Relaxed surfaces of HoH2I (R-3m)

Miller indices refer to the conventional cell with roughly a = 3.8 Å, c = 34.6 Å. A slab's termination, or an adsorbate's site, needn't be the most stable one. Unless it was free, the lattice is the bulk crystal's, which may come from another functional.

A (0001) slab (4 H, 2 Ho and 2 I atoms), relaxed in r2SCAN+rVV10:
8
Lattice="3.8145 0 0 -1.9072 3.3034 0 0 0 22.7524" pbc="T T F"
I 0 0 7.67
Ho 1.907 1.101 9.818
H 0 2.202 9.966
H 0 0 10.744
H 1.907 1.101 12.008
H 0 2.202 12.786
Ho 0 0 12.935
I 1.907 1.101 15.082
